Relaxed structures from a DFT study of NH3 adsorbed on bare α-Al2O3(0001)

They can include metastable forms and reference structures, such as a clean host or a free molecule. Learned potentials proposed many of the starting structures, and made any amorphous part.

A slab (Al56H3NO84), relaxed in r2SCAN+rVV10 with the first 35 atoms held:
144
Lattice="12.5758 0 0 -6.2879 10.891 0 0 0 24" pbc="T T F"
Al 0.001 0 5
Al 8.085 1.556 5
Al 3.594 3.112 5
Al -0.897 4.668 5
Al 7.187 6.224 5
Al 2.696 7.78 5
Al -1.796 9.335 5
O 11.002 0.59 5.137
O 1.299 1.069 5.137
O 3.871 1.453 5.137
O 6.511 2.146 5.137
O 9.383 2.625 5.137
O -0.621 3.009 5.137
O 2.019 3.702 5.137
O 4.892 4.181 5.137
O 7.464 4.565 5.137
O -2.472 5.258 5.137
O 0.401 5.737 5.137
O 2.972 6.121 5.137
O 5.612 6.814 5.137
O -4.091 7.293 5.137
O -1.519 7.677 5.137
O 1.121 8.369 5.137
O 3.994 8.848 5.137
O 6.565 9.233 5.137
O -3.37 9.925 5.137
O -0.498 10.404 5.137
O 2.074 10.789 5.137
Al 5.391 1.038 6.002
Al 0.899 2.594 6.002
Al 8.984 4.149 6.002
Al 4.492 5.705 6.002
Al 0.001 7.261 6.002
Al -4.49 8.817 6.002
Al 3.594 10.373 6.002
Al 2.695 0.521 6.284
Al 10.782 2.075 6.284
Al 6.288 3.631 6.284
Al 1.797 5.185 6.284
Al -2.694 6.742 6.284
Al 5.391 8.299 6.284
Al 0.899 9.854 6.283
O 4.277 0.061 7.283
O 6.792 0.561 7.283
O 9.592 0.934 7.283
O -0.216 1.618 7.279
O 2.302 2.115 7.278
O 5.102 2.491 7.283
O 7.868 3.173 7.284
O 10.38 3.675 7.277
O 0.612 4.048 7.278
O 3.383 4.734 7.278
O 5.895 5.229 7.282
O 8.694 5.603 7.282
O -1.114 6.284 7.283
O 1.404 6.785 7.283
O 4.205 7.159 7.284
O 6.972 7.84 7.283
O -3.087 8.339 7.284
O -0.287 8.713 7.283
O 2.48 9.397 7.283
O 4.997 9.896 7.283
O -4.777 10.263 7.277
Al 0.007 0.004 8.175
Al 8.085 1.557 8.179
Al 3.588 3.116 8.175
Al -0.898 4.661 8.175
Al 7.187 6.224 8.179
Al 2.696 7.78 8.179
Al -1.796 9.335 8.179
Al 5.387 1.04 8.578
Al 0.899 2.594 8.608
Al 8.984 4.149 8.578
Al 4.492 5.705 8.578
Al 0.001 7.257 8.578
Al -4.491 8.818 8.578
Al 3.597 10.374 8.578
O 8.379 0.104 9.482
O 11.172 0.475 9.479
O 1.114 0.957 9.456
O 3.886 1.659 9.479
O 6.68 2.03 9.482
O 9.199 2.538 9.487
O -0.626 3.226 9.456
O 2.209 3.598 9.456
O 4.709 4.097 9.486
O 7.479 4.77 9.483
O -2.307 5.141 9.486
O 0.216 5.647 9.479
O 2.989 6.324 9.488
O 5.783 6.698 9.483
O 8.3 7.203 9.483
O -1.503 7.882 9.482
O 1.291 8.252 9.483
O 3.808 8.76 9.482
O 6.584 9.434 9.486
O -3.203 9.809 9.487
O -0.684 10.316 9.483
Al 2.68 0.537 10.48
Al 10.804 2.079 10.48
Al 6.283 3.63 10.479
Al 1.789 5.164 10.48
Al -2.69 6.738 10.479
Al 5.393 8.304 10.48
Al 0.899 9.854 10.478
Al 0.008 0.023 10.757
Al 8.091 1.558 10.762
Al 3.571 3.108 10.757
Al -0.882 4.65 10.757
Al 7.187 6.224 10.762
Al 2.694 7.774 10.762
Al -1.8 9.34 10.762
O 6.968 0.448 11.621
O 9.612 1.145 11.627
O -0.381 1.544 11.601
O 2.448 2.01 11.601
O 5.103 2.7 11.622
O 7.682 3.079 11.624
O -2.009 3.558 11.64
O 0.63 4.227 11.601
O 3.189 4.63 11.64
O 6.069 5.114 11.624
O 8.707 5.811 11.624
O -1.295 6.181 11.622
O 1.576 6.664 11.627
O 4.217 7.368 11.624
O 6.785 7.747 11.624
O -2.913 8.225 11.624
O -0.277 8.922 11.622
O 2.295 9.302 11.622
O 5.177 9.791 11.622
O -4.77 10.484 11.64
O -2.203 10.863 11.626
Al 5.389 1.04 11.707
Al 8.986 4.149 11.698
Al 4.491 5.704 11.698
Al 0 7.259 11.708
Al -4.491 8.819 11.699
Al 3.596 10.373 11.709
Al 0.899 2.593 12.05
N 0.899 2.593 14.021
H 1.122 1.668 14.377
H -0.013 2.862 14.377
H 1.589 3.248 14.377

A slab (Al56H3NO84), relaxed in r2SCAN+rVV10 with the first 35 atoms held:
144
Lattice="12.5758 0 0 -6.2879 10.891 0 0 0 24" pbc="T T F"
Al 0.001 0 5
Al 8.085 1.556 5
Al 3.594 3.112 5
Al -0.897 4.668 5
Al 7.187 6.224 5
Al 2.696 7.78 5
Al -1.796 9.335 5
O 11.002 0.59 5.137
O 1.299 1.069 5.137
O 3.871 1.453 5.137
O 6.511 2.146 5.137
O 9.383 2.625 5.137
O -0.621 3.009 5.137
O 2.019 3.702 5.137
O 4.892 4.181 5.137
O 7.464 4.565 5.137
O -2.472 5.258 5.137
O 0.401 5.737 5.137
O 2.972 6.121 5.137
O 5.612 6.814 5.137
O -4.091 7.293 5.137
O -1.519 7.677 5.137
O 1.121 8.369 5.137
O 3.994 8.848 5.137
O 6.565 9.233 5.137
O -3.37 9.925 5.137
O -0.498 10.404 5.137
O 2.074 10.789 5.137
Al 5.391 1.038 6.002
Al 0.899 2.594 6.002
Al 8.984 4.149 6.002
Al 4.492 5.705 6.002
Al 0.001 7.261 6.002
Al -4.49 8.817 6.002
Al 3.594 10.373 6.002
Al 2.695 0.517 6.284
Al 10.78 2.074 6.284
Al 6.289 3.631 6.284
Al 1.797 5.187 6.284
Al -2.695 6.744 6.284
Al 5.393 8.298 6.284
Al 0.898 9.854 6.283
O 4.282 0.066 7.277
O 6.794 0.562 7.282
O 9.593 0.935 7.282
O -0.215 1.617 7.283
O 2.302 2.118 7.283
O 5.103 2.492 7.284
O 7.87 3.172 7.283
O 10.387 3.671 7.284
O 0.611 4.046 7.283
O 3.379 4.73 7.283
O 5.896 5.228 7.283
O 8.697 5.596 7.277
O -1.112 6.284 7.283
O 1.403 6.784 7.283
O 4.203 7.158 7.283
O 6.97 7.841 7.279
O -3.087 8.339 7.278
O -0.287 8.715 7.283
O 2.479 9.397 7.283
O 4.99 9.898 7.277
O -4.778 10.271 7.278
Al 8.085 1.556 8.179
Al 3.595 3.112 8.179
Al -0.898 4.667 8.179
Al 7.193 6.227 8.175
Al 2.695 7.78 8.179
Al -1.801 9.339 8.175
Al 6.289 10.885 8.175
Al 5.39 1.037 8.578
Al 0.899 2.59 8.578
Al 8.983 4.15 8.578
Al 4.496 5.707 8.578
Al -0.002 7.263 8.578
Al -4.49 8.817 8.608
Al 3.595 10.373 8.578
O 8.377 0.103 9.482
O 11.167 0.474 9.486
O 1.114 0.98 9.479
O 3.887 1.657 9.487
O 6.681 2.03 9.482
O 9.198 2.536 9.483
O -0.605 3.215 9.482
O 2.189 3.584 9.483
O 4.707 4.092 9.482
O 7.482 4.766 9.486
O -2.304 5.142 9.487
O 0.214 5.648 9.483
O 2.989 6.327 9.483
O 5.783 6.698 9.479
O 8.3 7.18 9.456
O -1.504 7.882 9.479
O 1.291 8.253 9.482
O 3.81 8.761 9.487
O 6.56 9.449 9.456
O -3.18 9.822 9.456
O -0.681 10.32 9.486
Al 2.688 0.497 10.48
Al 10.784 2.07 10.479
Al 6.291 3.636 10.479
Al 1.798 5.187 10.478
Al -2.709 6.761 10.479
Al 5.414 8.303 10.48
Al 0.893 9.853 10.479
Al 8.085 1.556 10.762
Al 3.592 3.106 10.762
Al -0.902 4.672 10.762
Al 7.195 6.246 10.757
Al 2.702 7.781 10.762
Al -1.818 9.331 10.756
Al -6.272 10.874 10.757
O 6.968 0.447 11.624
O 9.605 1.143 11.624
O -0.396 1.513 11.622
O 2.475 1.996 11.627
O 5.115 2.7 11.624
O 7.683 3.079 11.624
O -2.015 3.557 11.624
O 0.621 4.254 11.621
O 3.193 4.634 11.622
O 6.076 5.124 11.622
O 8.704 5.816 11.64
O -1.304 6.195 11.627
O 1.578 6.672 11.622
O 4.222 7.368 11.627
O 6.805 7.768 11.602
O -2.941 8.233 11.6
O -0.287 8.923 11.622
O 2.292 9.303 11.624
O 5.177 9.782 11.64
O -4.76 10.45 11.601
O -2.201 10.853 11.64
Al 5.389 1.036 11.698
Al 0.898 2.591 11.707
Al 8.983 4.152 11.698
Al 4.495 5.705 11.708
Al 0 7.263 11.707
Al 3.596 10.372 11.699
Al -4.49 8.817 12.05
N -4.466 8.822 14.022
H -4.178 7.915 14.376
H 7.191 9.036 14.397
H -3.811 9.52 14.361
